Relaxed point defects in Sr2Sb2O7 (Imma)

Each is one defect in a periodic cell, named by the atoms that it adds and removes. Nearby atoms may have rearranged, and its site needn't be the most stable one. Unless it was free, the lattice is the bulk crystal's, which may come from another functional.

La in place of one Sr atom (LaO112Sb32Sr31, charge +1), relaxed in r2SCAN+rVV10:
176
Lattice="7.4642 -10.3691 7.6884 7.4642 -10.3691 -7.6884 7.4642 10.3691 7.6884" pbc="T T T"
Sr 5.581 -7.748 -5.725
Sr 9.347 -7.747 -5.724
O 7.465 -9.462 -5.57
O 8.98 -11.597 -4.377
Sr 3.732 -5.185 -3.844
Sb 7.464 -5.18 -3.842
O 8.963 -9.13 -3.337
O 5.948 -6.416 -3.316
O 8.98 -6.416 -3.316
O 11.191 -7.781 -2.68
O 7.464 -4.232 -2.164
Sr 13.062 -12.96 -1.916
Sb 5.6 -7.776 -1.925
Sb 9.328 -7.776 -1.924
O 11.202 -14.613 -1.679
O 11.191 -11.319 -1.679
O 3.735 -4.236 -1.682
O 11.194 -4.235 -1.682
O 7.464 -7.779 -1.177
O 12.719 -16.804 -0.516
O 9.677 -9.141 -0.542
O 12.709 -9.136 -0.532
O 5.247 -6.417 -0.532
O 9.681 -6.417 -0.533
O 12.71 -6.412 -0.537
Sr 14.928 -15.539 0.013
Sr 7.464 -10.369 0.001
Sb 11.194 -10.369 0
Sb 3.733 -5.183 -0.002
Sr 7.464 -5.184 -0.003
Sb 11.195 -5.183 -0.001
La 0 0.001 -0.001
Sb 3.744 0 0.001
Sr 7.464 -0.001 0
Sb 11.183 0 0.001
O 12.71 -14.327 0.537
O 9.677 -11.597 0.543
O 12.709 -11.602 0.533
O 5.246 -3.951 0.532
O 9.682 -3.95 0.532
O 12.719 -3.934 0.517
O 2.183 -1.199 0.54
O 5.244 -1.233 0.532
O 9.684 -1.233 0.532
O 12.745 -1.201 0.537
O 14.928 -12.963 1.175
O 7.464 -2.592 1.172
O 14.928 -2.512 1.158
O 11.19 -9.419 1.68
O 11.202 -6.126 1.679
O 3.718 0.953 1.674
O 11.21 0.952 1.675
Sb 13.061 -12.96 1.924
Sr 5.595 -7.769 1.909
Sr 9.332 -7.769 1.909
Sr 13.062 -7.779 1.916
Sb 1.869 -2.595 1.925
Sb 5.6 -2.594 1.923
Sb 9.328 -2.594 1.923
Sb 13.059 -2.595 1.925
Sr 5.6 2.591 1.926
Sr 9.327 2.591 1.926
O 14.928 -16.51 2.169
O 7.464 -9.41 2.16
O 14.928 -9.421 2.166
O 7.464 -6.127 2.168
O 14.928 -6.13 2.159
O 7.464 0.946 2.163
O 11.191 -12.958 2.681
O 3.728 -2.583 2.664
O 11.2 -2.583 2.664
O 13.41 -14.324 3.312
O 16.446 -14.325 3.312
O 8.964 -11.609 3.338
O 13.412 -11.602 3.316
O 16.445 -11.602 3.316
O 5.945 -3.953 3.316
O 8.983 -3.953 3.315
O 13.419 -3.95 3.305
O 16.438 -3.952 3.304
O 5.946 -1.233 3.311
O 8.982 -1.233 3.311
O 13.411 -1.226 3.309
Sb 7.464 -10.356 3.834
Sr 11.202 -10.372 3.843
Sb 14.928 -10.369 3.845
Sr 18.655 -10.373 3.842
Sr 3.732 -5.185 3.845
Sb 7.464 -5.179 3.846
Sr 11.196 -5.185 3.844
Sb 14.928 -5.191 3.842
Sr 3.737 0.003 3.846
Sb 7.464 -0.001 3.844
Sr 11.191 0.003 3.847
Sr 3.732 5.184 3.845
Sb 7.464 5.179 3.843
Sb 14.928 -0.014 3.856
O 8.98 -9.145 4.381
O 13.41 -9.137 4.377
O 16.446 -9.137 4.378
O 5.955 -6.42 4.384
O 8.973 -6.419 4.384
O 13.409 -6.417 4.373
O 16.447 -6.417 4.373
O 5.947 1.232 4.373
O 8.98 1.232 4.373
O 13.429 1.24 4.351
O 5.946 3.955 4.376
O 8.982 3.955 4.377
O 11.192 -7.787 5.025
O 18.664 -7.787 5.025
O 11.201 2.589 5.008
O 14.928 -11.316 5.526
O 7.464 -4.24 5.53
O 14.928 -4.242 5.521
O 14.927 -0.959 5.53
O 7.464 -0.949 5.523
O 7.464 6.14 5.52
Sr 13.064 -12.961 5.763
Sr 16.792 -12.961 5.763
Sb 9.334 -7.774 5.764
Sb 13.064 -7.776 5.766
Sb 16.793 -7.776 5.766
Sb 20.523 -7.775 5.764
Sr 9.33 -2.591 5.772
Sr 13.06 -2.6 5.78
Sr 16.796 -2.6 5.779
Sb 5.596 2.591 5.764
Sb 9.331 2.591 5.765
O 11.18 -11.323 6.015
O 18.675 -11.322 6.015
O 11.19 -4.244 6.01
O 11.201 -0.951 6.01
O 7.464 -7.859 6.531
O 14.928 -7.778 6.517
O 7.464 2.593 6.514
O 12.715 1.228 7.146
O 9.648 -9.168 7.153
O 20.209 -9.167 7.154
O 12.708 -9.137 7.156
O 17.148 -9.137 7.157
O 9.673 -6.435 7.172
O 12.71 -6.42 7.157
O 17.146 -6.419 7.157
O 9.683 1.233 7.156
O 9.682 3.958 7.152
Sb 11.197 -5.187 7.69
Sr 14.928 -5.186 7.691
Sb 18.659 -5.187 7.69
Sr 7.464 0 7.689
Sb 11.198 0 7.689
Sr 7.464 5.171 7.677
O 9.682 -3.957 8.226
O 12.711 -3.953 8.221
O 17.145 -3.953 8.221
O 9.683 -1.233 8.222
O 12.715 -1.228 8.231
O 9.674 6.437 8.204
O 14.928 -2.59 8.866
O 11.198 -6.134 9.37
O 18.658 -6.134 9.37
O 11.202 0.95 9.368
O 11.19 4.244 9.367
Sb 9.331 -2.591 9.613
Sb 13.064 -2.594 9.613
Sb 16.792 -2.594 9.613
Sr 9.33 2.59 9.605
O 14.928 -6.137 9.853
O 11.201 -2.589 10.369
O 13.412 -3.954 11.005
O 16.445 -3.954 11.005
O 13.429 -1.24 11.026
O 13.412 1.224 12.07
O 14.929 -0.91 13.258
Sr 13.045 -2.623 13.413
Sr 16.812 -2.624 13.41

La in place of one Sr atom (LaO56Sb16Sr15, charge +1), relaxed in HSE06:
88
Lattice="7.4642 0 -7.6884 7.4642 0 7.6884 7.4642 -10.3691 0" pbc="T T T"
O 11.189 -6.125 -6.016
Sb 9.336 -2.591 -5.764
Sr 13.042 -7.744 -5.728
O 14.931 -9.466 -5.57
O 11.198 -2.576 -5.036
O 8.967 -3.95 -4.395
O 13.416 -3.96 -4.389
O 5.957 -1.224 -4.389
O 8.973 -1.227 -4.386
Sb 7.465 -5.186 -3.845
Sr 11.185 -5.186 -3.846
Sr 3.733 -0.001 -3.844
Sb 7.465 -0.008 -3.838
O 13.437 -9.124 -3.331
O 16.424 -9.126 -3.329
O 8.967 -6.422 -3.296
O 13.415 -6.411 -3.303
O 11.199 -7.796 -2.653
O 7.465 -4.245 -2.171
O 14.929 -4.234 -2.176
O 7.464 -0.949 -2.167
Sr 13.043 -2.628 -1.965
Sb 9.336 -7.781 -1.927
Sb 13.068 -7.776 -1.927
Sb 16.792 -7.776 -1.927
Sr 5.602 -2.597 -1.911
Sr 9.329 -2.595 -1.916
O 11.187 -4.247 -1.675
O 3.724 -0.956 -1.666
O 11.206 -0.955 -1.668
O 7.466 -7.869 -1.175
O 14.93 -7.781 -1.191
O 12.704 -9.144 -0.557
O 17.156 -9.142 -0.555
O 9.653 -9.172 -0.545
O 20.207 -9.172 -0.544
O 5.245 -6.437 -0.533
O 9.686 -6.437 -0.532
O 12.704 -6.418 -0.544
O 17.154 -6.417 -0.544
Sb 3.734 -5.186 -0.001
Sr 7.466 -5.173 0.01
Sb 11.197 -5.186 0
Sr 14.93 -5.196 -0.011
Sb 3.744 -0.001 -0.001
Sr 7.466 0 0
Sb 11.188 -0.002 -0.002
O 5.241 -3.954 0.542
O 9.69 -3.954 0.543
O 12.709 -3.934 0.529
O 17.152 -3.933 0.529
O 2.187 -1.196 0.548
O 12.743 -1.199 0.544
O 5.24 -1.23 0.552
O 9.691 -1.23 0.552
O 7.465 -2.592 1.189
O 14.929 -2.507 1.176
O 11.193 -9.415 1.665
O 18.668 -9.418 1.665
O 11.207 -6.125 1.673
Sr 13.068 -7.773 1.908
Sr 16.792 -7.774 1.91
Sb 5.602 -2.595 1.925
Sb 9.328 -2.595 1.925
Sb 13.058 -2.591 1.924
Sr 9.354 -7.744 1.962
O 14.929 -9.42 2.166
O 7.466 -6.139 2.174
O 14.931 -6.125 2.169
O 11.196 -2.575 2.652
O 8.979 -3.959 3.301
O 13.428 -3.949 3.293
O 5.973 -1.245 3.326
O 8.958 -1.245 3.326
Sb 14.93 -10.362 3.837
Sb 7.465 -5.186 3.843
Sr 11.21 -5.187 3.843
Sr 3.734 -0.001 3.843
O 13.42 -9.148 4.389
O 16.439 -9.148 4.387
O 8.979 -6.412 4.386
O 13.428 -6.423 4.392
O 11.198 -7.795 5.036
O 7.466 -0.911 5.565
Sr 9.351 -2.628 5.72
Sb 13.061 -7.781 5.763
O 11.206 -4.247 6.012
La 7.466 -0.002 7.683

La in place of one Sr atom (LaO56Sb16Sr15, atomic moments summing to 0.8 μB), loosely relaxed in HSE06:
88
Lattice="7.4642 0 -7.6884 7.4642 0 7.6884 7.4642 -10.3691 0" pbc="T T T"
O 11.189 -6.131 -6.009
Sb 9.337 -2.592 -5.765
Sr 13.044 -7.746 -5.727
O 14.93 -9.459 -5.579
O 11.198 -2.576 -5.034
O 8.966 -3.953 -4.391
O 13.418 -3.962 -4.385
O 5.957 -1.222 -4.388
O 8.973 -1.224 -4.386
Sb 7.465 -5.187 -3.845
Sr 11.186 -5.186 -3.846
Sr 3.733 -0.001 -3.844
Sb 7.465 -0.009 -3.836
O 13.437 -9.128 -3.331
O 16.423 -9.129 -3.33
O 8.966 -6.419 -3.3
O 13.417 -6.409 -3.306
O 11.198 -7.795 -2.655
O 7.465 -4.24 -2.164
O 14.929 -4.227 -2.169
O 7.465 -0.958 -2.159
Sr 13.045 -2.625 -1.965
Sb 9.335 -7.78 -1.926
Sb 13.068 -7.777 -1.927
Sb 16.792 -7.777 -1.927
Sr 5.6 -2.596 -1.913
Sr 9.33 -2.596 -1.916
O 11.189 -4.241 -1.682
O 3.726 -0.96 -1.674
O 11.205 -0.959 -1.675
O 7.466 -7.866 -1.173
O 14.93 -7.778 -1.188
O 12.703 -9.145 -0.551
O 9.656 -9.172 -0.54
O 20.205 -9.172 -0.539
O 17.157 -9.143 -0.55
O 5.245 -6.431 -0.532
O 9.686 -6.432 -0.531
O 12.703 -6.415 -0.544
O 17.155 -6.414 -0.543
Sb 3.733 -5.185 -0.001
Sr 7.466 -5.173 0.012
Sb 11.198 -5.185 0
Sr 14.93 -5.198 -0.013
Sb 3.743 -0.001 -0.001
Sr 7.466 0 -0.001
Sb 11.188 -0.002 -0.001
O 5.24 -3.957 0.54
O 9.691 -3.958 0.541
O 12.709 -3.94 0.528
O 17.151 -3.939 0.528
O 2.19 -1.196 0.541
O 5.239 -1.228 0.548
O 9.692 -1.228 0.547
O 12.741 -1.199 0.539
O 7.465 -2.594 1.186
O 14.929 -2.507 1.175
O 11.192 -9.411 1.672
O 18.668 -9.413 1.672
O 11.206 -6.131 1.68
Sr 13.068 -7.774 1.911
Sr 16.792 -7.775 1.912
Sb 5.602 -2.595 1.924
Sb 9.328 -2.596 1.924
Sb 13.057 -2.592 1.924
Sr 9.351 -7.745 1.963
O 14.929 -9.414 2.157
O 7.466 -6.145 2.167
O 14.931 -6.13 2.162
O 11.196 -2.576 2.655
O 8.978 -3.961 3.305
O 13.43 -3.952 3.298
O 5.973 -1.242 3.326
O 8.957 -1.242 3.326
Sb 14.93 -10.36 3.836
Sb 7.465 -5.186 3.844
Sr 11.209 -5.187 3.842
Sr 3.734 -0.001 3.843
O 13.42 -9.15 4.386
O 16.44 -9.15 4.386
O 8.978 -6.41 4.382
O 13.429 -6.42 4.388
O 11.197 -7.795 5.034
O 7.466 -0.917 5.573
Sr 9.349 -2.625 5.722
Sb 13.061 -7.781 5.762
O 11.205 -4.241 6.006
La 7.466 -0.003 7.682
